Relaxed structures: Sc(0001) on YF3(001) (β-YF3 structure)

The metal film is strained to fit the substrate, and the learned potential PET-MAD placed it. DFT then relaxed the substrate's upper half and the film's two nearest planes, with the rest of the film rigid.

The substrate's slab alone (72 F and 24 Y atoms), relaxed in r2SCAN+rVV10:
96
Lattice="6.3644 6.8384 0 -12.7287 6.8384 0 0 0 29.1587" pbc="T T F"
F -3.843 3.184 5.501
F 2.521 3.185 5.501
F -10.207 7.071 5.5
F -3.842 7.071 5.5
F 2.522 7.071 5.5
F -3.843 10.023 5.501
F -6.093 5.128 6.167
F 0.271 5.128 6.167
F -6.093 11.967 6.167
Y -2.383 1.709 6.3
Y -8.748 8.547 6.3
Y -2.383 8.547 6.3
Y -3.988 5.128 6.665
Y 2.377 5.128 6.665
Y -3.988 11.966 6.665
F -0.283 1.709 6.825
F -6.647 8.548 6.825
F -0.283 8.548 6.825
F -2.026 3.858 6.897
F -8.39 6.398 6.897
F -2.026 6.398 6.897
F 4.338 6.398 6.897
F -8.39 10.697 6.897
F -2.026 10.697 6.897
F -5.208 3.779 8.04
F 1.156 3.779 8.04
F -11.573 6.478 8.039
F -5.208 6.478 8.039
F 1.156 6.478 8.039
F -5.208 10.618 8.04
Y -7.102 5.129 8.245
Y -0.738 5.129 8.245
F -9.711 8.548 8.199
F -3.347 8.548 8.199
F 3.018 8.548 8.199
Y -7.102 11.967 8.245
Y 0.832 1.71 8.853
Y -5.532 8.548 8.853
Y 0.832 8.548 8.853
F -9.408 5.129 8.955
F -3.043 5.129 8.955
F 3.321 5.129 8.955
F -1.056 2.987 9.094
F -7.421 7.271 9.094
F -1.056 7.271 9.094
F 5.308 7.271 9.094
F -7.421 9.825 9.094
F -1.056 9.825 9.094
F -4.219 2.99 10.251
F 2.146 2.99 10.251
F -10.583 7.268 10.251
F -4.218 7.268 10.251
F 2.146 7.268 10.251
F -4.219 9.828 10.251
F -6.126 5.129 10.382
F 0.238 5.129 10.382
F -6.126 11.967 10.382
Y -2.376 1.71 10.508
Y -8.741 8.548 10.508
Y -2.376 8.548 10.508
F -0.164 1.709 11.141
Y -3.9 5.129 11.101
Y 2.464 5.129 11.101
F -6.528 8.548 11.141
F -0.164 8.548 11.141
Y -3.9 11.967 11.101
F -1.998 3.786 11.297
F -8.363 6.471 11.297
F -1.998 6.471 11.297
F 4.366 6.471 11.297
F -8.363 10.625 11.297
F -1.998 10.625 11.297
F -5.187 3.856 12.462
F 1.178 3.856 12.462
F -11.551 6.401 12.461
F -5.187 6.401 12.461
F 1.178 6.401 12.461
F -9.824 8.548 12.525
F -3.46 8.548 12.525
F 2.904 8.548 12.525
F -5.187 10.694 12.462
Y -7.147 5.128 12.679
Y -0.783 5.128 12.679
Y -7.147 11.967 12.679
Y 0.797 1.709 13.042
Y -5.567 8.548 13.042
Y 0.797 8.548 13.042
F -9.25 5.129 13.181
F -2.886 5.129 13.181
F 3.479 5.129 13.181
F -0.657 3.185 13.842
F -7.021 7.071 13.842
F -0.657 7.071 13.842
F 5.708 7.071 13.842
F -7.021 10.024 13.842
F -0.657 10.024 13.842

The strained film alone (52 Sc atoms), relaxed in r2SCAN+rVV10:
52
Lattice="6.3644 6.8384 0 -12.7287 6.8384 0 0 0 29.1587" pbc="T T F"
Sc -3.677 2.982 16.248
Sc -0.25 3.508 16.248
Sc 3.177 4.034 16.248
Sc -9.062 5.086 16.248
Sc -5.635 5.612 16.248
Sc -2.208 6.138 16.248
Sc 1.219 6.664 16.248
Sc 4.646 7.19 16.248
Sc -11.02 7.716 16.248
Sc -7.593 8.242 16.248
Sc -4.166 8.768 16.248
Sc -0.739 9.294 16.248
Sc -6.125 11.398 16.248
Sc -1.768 2.353 18.689
Sc 1.659 2.879 18.689
Sc -7.153 4.457 18.689
Sc -3.726 4.983 18.689
Sc -0.299 5.509 18.689
Sc 3.128 6.035 18.689
Sc -9.111 7.087 18.689
Sc -5.684 7.613 18.689
Sc -2.257 8.139 18.689
Sc 1.17 8.665 18.689
Sc -7.642 10.243 18.689
Sc -4.215 10.769 18.689
Sc -6.174 13.399 18.689
Sc -3.67 2.984 21.254
Sc -0.243 3.51 21.254
Sc 3.184 4.036 21.254
Sc -9.055 5.088 21.254
Sc -5.628 5.614 21.254
Sc -2.201 6.14 21.254
Sc 1.226 6.666 21.254
Sc 4.653 7.192 21.254
Sc -11.013 7.718 21.254
Sc -7.586 8.244 21.254
Sc -4.159 8.77 21.254
Sc -0.732 9.296 21.254
Sc -6.117 11.4 21.254
Sc -1.875 2.283 23.846
Sc 1.552 2.809 23.846
Sc -7.26 4.387 23.846
Sc -3.833 4.913 23.846
Sc -0.406 5.439 23.846
Sc 3.021 5.965 23.846
Sc -9.218 7.017 23.846
Sc -5.791 7.543 23.846
Sc -2.364 8.069 23.846
Sc 1.063 8.595 23.846
Sc -7.749 10.173 23.846
Sc -4.322 10.699 23.846
Sc -6.281 13.329 23.846
